Relaxed structures: Zr2BTe

The amount of Br in Zr2BTe was varied, by putting it in place of one Te atom in cells of 32 and 16 atoms. In each cell the atoms and the lattice relaxed.

Zr2BTe (P63/mmc), relaxed in PBEsol+SOC (our DFT code):
{"group": "P6_3/mmc", "cell": {"a": 3.607, "c": 13.283}, "sites": [["B", "2a", 0, 0, 0], ["Te", "2c", "1/3", "2/3", 0.25], ["Zr", "4f", "1/3", "2/3", 0.5941]]}

Zr2BTe (P63/mmc), relaxed in HSE06 (our DFT code):
{"group": "P6_3/mmc", "cell": {"a": 3.638, "c": 13.318}, "sites": [["B", "2a", 0, 0, 0], ["Te", "2c", "1/3", "2/3", 0.25], ["Zr", "4f", "1/3", "2/3", 0.5938]]}

Zr2BTe (P63/mmc), relaxed in HSE03 (our DFT code):
{"group": "P6_3/mmc", "cell": {"a": 3.64, "c": 13.329}, "sites": [["B", "2a", 0, 0, 0], ["Te", "2c", "1/3", "2/3", 0.25], ["Zr", "4f", "1/3", "2/3", 0.5938]]}

Br substituting for Te in Zr2BTe (P63/mmc), 12.5% Br, relaxed in r2SCAN (our DFT code):
{"group": "P-6m2", "cell": {"a": 7.302, "c": 13.379}, "sites": [["B", "2h", "1/3", "2/3", 0.2488], ["B", "6n", 0.3328, 0.1664, 0.2491], ["Br", "1a", 0, 0, 0], ["Te", "1f", "2/3", "1/3", 0.5], ["Te", "3j", 0.0011, 0.5005, 0], ["Te", "3k", 0.1668, 0.3335, 0.5], ["Zr", "2g", 0, 0, 0.3433], ["Zr", "2i", "2/3", "1/3", 0.1559], ["Zr", "6n", 0.0001, 0.5001, 0.3433], ["Zr", "6n", 0.1673, 0.3346, 0.1574]]}

Br substituting for Te in Zr2BTe (P63/mmc), 12.5% Br, relaxed in PBEsol (VASP):
{"group": "P-6m2", "cell": {"a": 7.2, "c": 13.26}, "sites": [["B", "2h", "1/3", "2/3", 0.2481], ["B", "6n", 0.333, 0.1665, 0.249], ["Br", "1a", 0, 0, 0], ["Te", "1f", "2/3", "1/3", 0.5], ["Te", "3j", 0.0009, 0.5004, 0], ["Te", "3k", 0.1668, 0.3336, 0.5], ["Zr", "2g", 0, 0, 0.3437], ["Zr", "2i", "2/3", "1/3", 0.1552], ["Zr", "6n", 0.0006, 0.5003, 0.3435], ["Zr", "6n", 0.1666, 0.3332, 0.156]]}

Br substituting for Te in Zr2BTe (P63/mmc), 12.5% Br, relaxed in PBEsol+SOC (our DFT code):
{"group": "P-6m2", "cell": {"a": 7.195, "c": 13.261}, "sites": [["B", "2h", "1/3", "2/3", 0.2481], ["B", "6n", 0.333, 0.1665, 0.249], ["Br", "1a", 0, 0, 0], ["Te", "1f", "2/3", "1/3", 0.5], ["Te", "3j", 0.0009, 0.5005, 0], ["Te", "3k", 0.1668, 0.3336, 0.5], ["Zr", "2g", 0, 0, 0.3437], ["Zr", "2i", "2/3", "1/3", 0.1552], ["Zr", "6n", 0.0006, 0.5003, 0.3434], ["Zr", "6n", 0.1665, 0.333, 0.156]]}

Br substituting for Te in Zr2BTe (P63/mmc), 12.5% Br, relaxed in r2SCAN+SOC (our DFT code):
{"group": "P-6m2", "cell": {"a": 7.303, "c": 13.371}, "sites": [["B", "2h", "1/3", "2/3", 0.2487], ["B", "6n", 0.3329, 0.1664, 0.2491], ["Br", "1a", 0, 0, 0], ["Te", "1f", "2/3", "1/3", 0.5], ["Te", "3j", 0.0011, 0.5005, 0], ["Te", "3k", 0.1668, 0.3335, 0.5], ["Zr", "2g", 0, 0, 0.3432], ["Zr", "2i", "2/3", "1/3", 0.1559], ["Zr", "6n", 0.0002, 0.5001, 0.3432], ["Zr", "6n", 0.1672, 0.3343, 0.1574]]}

Br substituting for Te in Zr2BTe (P63/mmc), 12.5% Br, relaxed in HSE06 (our DFT code):
{"group": "P-6m2", "cell": {"a": 7.256, "c": 13.312}, "sites": [["B", "2h", "1/3", "2/3", 0.2487], ["B", "6n", 0.3329, 0.1664, 0.2491], ["Br", "1a", 0, 0, 0], ["Te", "1f", "2/3", "1/3", 0.5], ["Te", "3j", 0.0011, 0.5005, 0], ["Te", "3k", 0.1668, 0.3335, 0.5], ["Zr", "2g", 0, 0, 0.3434], ["Zr", "2i", "2/3", "1/3", 0.1557], ["Zr", "6n", 0.0003, 0.5001, 0.3434], ["Zr", "6n", 0.167, 0.3341, 0.1571]]}

Br substituting for Te in Zr2BTe (P63/mmc), 12.5% Br, relaxed in HSE03 (our DFT code):
{"group": "P-6m2", "cell": {"a": 7.26, "c": 13.322}, "sites": [["B", "2h", "1/3", "2/3", 0.2487], ["B", "6n", 0.3329, 0.1664, 0.2491], ["Br", "1a", 0, 0, 0], ["Te", "1f", "2/3", "1/3", 0.5], ["Te", "3j", 0.0011, 0.5005, 0], ["Te", "3k", 0.1668, 0.3335, 0.5], ["Zr", "2g", 0, 0, 0.3434], ["Zr", "2i", "2/3", "1/3", 0.1557], ["Zr", "6n", 0.0003, 0.5001, 0.3434], ["Zr", "6n", 0.167, 0.3341, 0.1571]]}

Br substituting for Te in Zr2BTe (P63/mmc), 25% Br, relaxed in r2SCAN (our DFT code):
16
Lattice="3.6395 0 0 -1.8198 3.1519 0 0 0 26.7409" pbc="T T T"
B 0 0 0.065
Zr 1.82 1.051 1.221
Br 0 2.101 3.343
Zr 1.82 1.051 5.464
B 0 0 6.621
Zr 0 2.101 7.893
Te 1.82 1.051 10.006
Zr 0 2.101 12.096
B 0 0 13.363
Zr 1.82 1.051 14.612
Te 0 2.101 16.713
Zr 1.82 1.051 18.814
B 0 0 20.063
Zr 0 2.101 21.33
Te 1.82 1.051 23.42
Zr 0 2.101 25.533

Br substituting for Te in Zr2BTe (P63/mmc), 25% Br, relaxed in PBEsol (VASP):
16
Lattice="3.5889 0 0 -1.7944 3.1081 0 0 0 26.4655" pbc="T T T"
B 0 0 0.09
Zr 1.794 1.036 1.267
Br 0 2.072 3.308
Zr 1.794 1.036 5.35
B 0 0 6.526
Zr 0 2.072 7.786
Te 1.794 1.036 9.882
Zr 0 2.072 11.948
B 0 0 13.213
Zr 1.794 1.036 14.463
Te 0 2.072 16.541
Zr 1.794 1.036 18.619
B 0 0 19.869
Zr 0 2.072 21.134
Te 1.794 1.036 23.2
Zr 0 2.072 25.296

Br substituting for Te in Zr2BTe (P63/mmc), 25% Br, relaxed in PBEsol+SOC (our DFT code):
16
Lattice="3.5871 0 0 -1.7936 3.1065 0 0 0 26.4585" pbc="T T T"
B 0 0 0.09
Zr 1.794 1.036 1.267
Br 0 2.071 3.307
Zr 1.794 1.036 5.348
B 0 0 6.524
Zr 0 2.071 7.783
Te 1.794 1.036 9.879
Zr 0 2.071 11.945
B 0 0 13.209
Zr 1.794 1.036 14.458
Te 0 2.071 16.537
Zr 1.794 1.036 18.615
B 0 0 19.864
Zr 0 2.071 21.128
Te 1.794 1.036 23.195
Zr 0 2.071 25.29

Br substituting for Te in Zr2BTe (P63/mmc), 25% Br, relaxed in r2SCAN+SOC (our DFT code):
16
Lattice="3.6384 0 0 -1.8192 3.151 0 0 0 26.7526" pbc="T T T"
B 0 0 0.065
Zr 1.819 1.05 1.222
Br 0 2.101 3.344
Zr 1.819 1.05 5.466
B 0 0 6.623
Zr 0 2.101 7.894
Te 1.819 1.05 10.01
Zr 0 2.101 12.102
B 0 0 13.368
Zr 1.819 1.05 14.618
Te 0 2.101 16.72
Zr 1.819 1.05 18.823
B 0 0 20.072
Zr 0 2.101 21.339
Te 1.819 1.05 23.431
Zr 0 2.101 25.546

Br substituting for Te in Zr2BTe (P63/mmc), 25% Br, relaxed in HSE06 (our DFT code):
16
Lattice="3.6175 0 0 -1.8087 3.1328 0 0 0 26.6104" pbc="T T T"
B 0 0 0.066
Zr 1.809 1.044 1.222
Br 0 2.089 3.326
Zr 1.809 1.044 5.43
B 0 0 6.587
Zr 0 2.089 7.855
Te 1.809 1.044 9.955
Zr 0 2.089 12.033
B 0 0 13.298
Zr 1.809 1.044 14.543
Te 0 2.089 16.631
Zr 1.809 1.044 18.72
B 0 0 19.965
Zr 0 2.089 21.23
Te 1.809 1.044 23.308
Zr 0 2.089 25.408

Br substituting for Te in Zr2BTe (P63/mmc), 25% Br, relaxed in HSE03 (our DFT code):
16
Lattice="3.6188 0 0 -1.8094 3.134 0 0 0 26.633" pbc="T T T"
B 0 0 0.066
Zr 1.809 1.045 1.225
Br 0 2.089 3.329
Zr 1.809 1.045 5.434
B 0 0 6.592
Zr 0 2.089 7.86
Te 1.809 1.045 9.963
Zr 0 2.089 12.044
B 0 0 13.308
Zr 1.809 1.045 14.555
Te 0 2.089 16.646
Zr 1.809 1.045 18.737
B 0 0 19.983
Zr 0 2.089 21.248
Te 1.809 1.045 23.328
Zr 0 2.089 25.431
